Relaxed structures: Lu2TeSeH2

In Lu2TeSeH2, every Lu atom was replaced by Sc, Y, In or La. Each began in the structure of Lu2TeSeH2, and the atoms and the lattice relaxed within its symmetry.

Lu2TeSeH2 (P-6m2), relaxed in r2SCAN (our DFT code):
{"group": "P-6m2", "cell": {"a": 3.822, "c": 8.002}, "sites": [["H", "2h", "1/3", "2/3", 0.2403], ["Lu", "2i", "2/3", "1/3", 0.2367], ["Se", "1a", 0, 0, 0], ["Te", "1b", 0, 0, 0.5]]}

Lu2TeSeH2 (P-6m2), relaxed in PBEsol (our DFT code):
{"group": "P-6m2", "cell": {"a": 3.776, "c": 7.873}, "sites": [["H", "2h", "1/3", "2/3", 0.241], ["Lu", "2i", "2/3", "1/3", 0.2366], ["Se", "1a", 0, 0, 0], ["Te", "1b", 0, 0, 0.5]]}

Lu2TeSeH2 (P-6m2), relaxed in LDA (GPAW):
{"group": "P-6m2", "cell": {"a": 3.735, "c": 7.774}, "sites": [["H", "2h", "1/3", "2/3", 0.2413], ["Lu", "2i", "2/3", "1/3", 0.2367], ["Se", "1a", 0, 0, 0], ["Te", "1b", 0, 0, 0.5]]}

Sc2TeSeH2 (P-6m2), relaxed in PBEsol (our DFT code):
{"group": "P-6m2", "cell": {"a": 3.651, "c": 7.614}, "sites": [["H", "2h", "1/3", "2/3", 0.2411], ["Sc", "2i", "2/3", "1/3", 0.2351], ["Se", "1a", 0, 0, 0], ["Te", "1b", 0, 0, 0.5]]}

Sc2TeSeH2 (P-6m2), relaxed in LDA (GPAW):
{"group": "P-6m2", "cell": {"a": 3.614, "c": 7.522}, "sites": [["H", "2h", "1/3", "2/3", 0.2413], ["Sc", "2i", "2/3", "1/3", 0.2352], ["Se", "1a", 0, 0, 0], ["Te", "1b", 0, 0, 0.5]]}

Y2TeSeH2 (P-6m2), relaxed in PBEsol (our DFT code):
{"group": "P-6m2", "cell": {"a": 3.868, "c": 8.024}, "sites": [["H", "2h", "1/3", "2/3", 0.2421], ["Se", "1a", 0, 0, 0], ["Te", "1b", 0, 0, 0.5], ["Y", "2i", "2/3", "1/3", 0.2372]]}

Y2TeSeH2 (P-6m2), relaxed in LDA (GPAW):
{"group": "P-6m2", "cell": {"a": 3.832, "c": 7.936}, "sites": [["H", "2h", "1/3", "2/3", 0.2425], ["Se", "1a", 0, 0, 0], ["Te", "1b", 0, 0, 0.5], ["Y", "2i", "2/3", "1/3", 0.2372]]}

In2TeSeH2 (P-6m2), unstable to distortion according to a learned potential, relaxed in PBEsol (our DFT code):
{"group": "P-6m2", "cell": {"a": 3.631, "c": 9.201}, "sites": [["H", "2h", "1/3", "2/3", 0.2449], ["In", "2i", "2/3", "1/3", 0.2125], ["Se", "1a", 0, 0, 0], ["Te", "1b", 0, 0, 0.5]]}

In2TeSeH2 (P-6m2), unstable to distortion according to a learned potential, relaxed in LDA (GPAW):
{"group": "P-6m2", "cell": {"a": 3.601, "c": 9.065}, "sites": [["H", "2h", "1/3", "2/3", 0.2453], ["In", "2i", "2/3", "1/3", 0.2139], ["Se", "1a", 0, 0, 0], ["Te", "1b", 0, 0, 0.5]]}

La2TeSeH2 (P-6m2), relaxed in PBEsol (our DFT code):
{"group": "P-6m2", "cell": {"a": 4.107, "c": 8.418}, "sites": [["H", "2h", "1/3", "2/3", 0.2456], ["La", "2i", "2/3", "1/3", 0.2383], ["Se", "1a", 0, 0, 0], ["Te", "1b", 0, 0, 0.5]]}

La2TeSeH2 (P-6m2), held on the lattice of Lu2TeSeH2, relaxed in r2SCAN (our DFT code):
{"group": "P-6m2", "cell": {"a": 3.822, "c": 8.004}, "sites": [["H", "2h", "1/3", "2/3", 0.2487], ["La", "2i", "2/3", "1/3", 0.2378], ["Se", "1a", 0, 0, 0], ["Te", "1b", 0, 0, 0.5]]}

La2TeSeH2 (P-6m2), held on the lattice of Lu2TeSeH2, relaxed in PBEsol (our DFT code):
{"group": "P-6m2", "cell": {"a": 3.776, "c": 7.874}, "sites": [["H", "2h", "1/3", "2/3", 0.2564], ["La", "2i", "2/3", "1/3", 0.2379], ["Se", "1a", 0, 0, 0], ["Te", "1b", 0, 0, 0.5]]}

La2TeSeH2 (P-6m2), held on the lattice of Lu2TeSeH2, relaxed in LDA (GPAW):
{"group": "P-6m2", "cell": {"a": 3.735, "c": 7.775}, "sites": [["H", "2h", "1/3", "2/3", 0.2603], ["La", "2i", "2/3", "1/3", 0.2381], ["Se", "1a", 0, 0, 0], ["Te", "1b", 0, 0, 0.5]]}
